Relaxed surfaces of ThGe (I41md)

Miller indices refer to the conventional cell with roughly a = 4.0 Å, c = 13.9 Å. A slab's termination, or an adsorbate's site, needn't be the most stable one. Unless it was free, the lattice is the bulk crystal's, which may come from another functional.

A (105) slab (28 Ge and 28 Th atoms), relaxed in r2SCAN with the first 24 atoms held:
56
Lattice="7.8408 0 0 -1.9602 12.2833 0 0 0 30.5115" pbc="T T F"
Th 1.96 6.055 12.536
Th 5.881 6.055 12.536
Ge 0 3.691 12.658
Ge 3.92 3.691 12.658
Th 0 11.415 13.127
Th 3.92 11.415 13.127
Ge 1.96 9.051 13.249
Ge 5.881 9.051 13.249
Th 1.96 2.927 14.899
Th 5.881 2.927 14.899
Ge 0 0.563 15.021
Ge 3.92 0.563 15.021
Th 0 8.287 15.49
Th 3.92 8.287 15.49
Ge 1.96 5.922 15.612
Ge 5.881 5.922 15.612
Th 0 12.082 17.262
Th 3.92 12.082 17.262
Ge 1.96 9.718 17.384
Ge 5.881 9.718 17.384
Th 0 5.159 17.853
Th 3.92 5.159 17.853
Ge 1.96 2.794 17.975
Ge 5.881 2.794 17.975
Th 0 0.549 7.872
Th 3.92 0.548 7.872
Ge -0.003 3.304 8.451
Ge 3.924 3.303 8.451
Th 1.961 5.454 8.537
Th 5.88 5.462 8.525
Ge 0 11.403 9.627
Ge 3.92 11.4 9.624
Ge -0.002 6.923 10.176
Ge 3.922 6.923 10.178
Th 1.959 9.199 10.345
Th 5.881 9.2 10.348
Th 1.96 2.438 10.682
Th 5.881 2.44 10.684
Ge -0.002 0.125 10.993
Ge 3.923 0.125 10.994
Th 3.869 8.914 19.507
Th 0.092 8.996 19.498
Ge 1.948 6.553 19.695
Ge 5.902 6.74 19.968
Th 4.024 1.904 20.134
Th -0.118 1.891 20.272
Ge 1.944 4.13 20.285
Ge 4.048 11.721 20.414
Ge -0.057 11.896 20.606
Th -0.092 5.629 21.881
Th 3.943 5.688 21.895
Th 6.023 9.686 21.975
Ge 5.793 3.351 22.12
Th 2.091 11.186 22.43
Ge 0.874 8.485 22.644
Ge 3.429 8.562 22.782
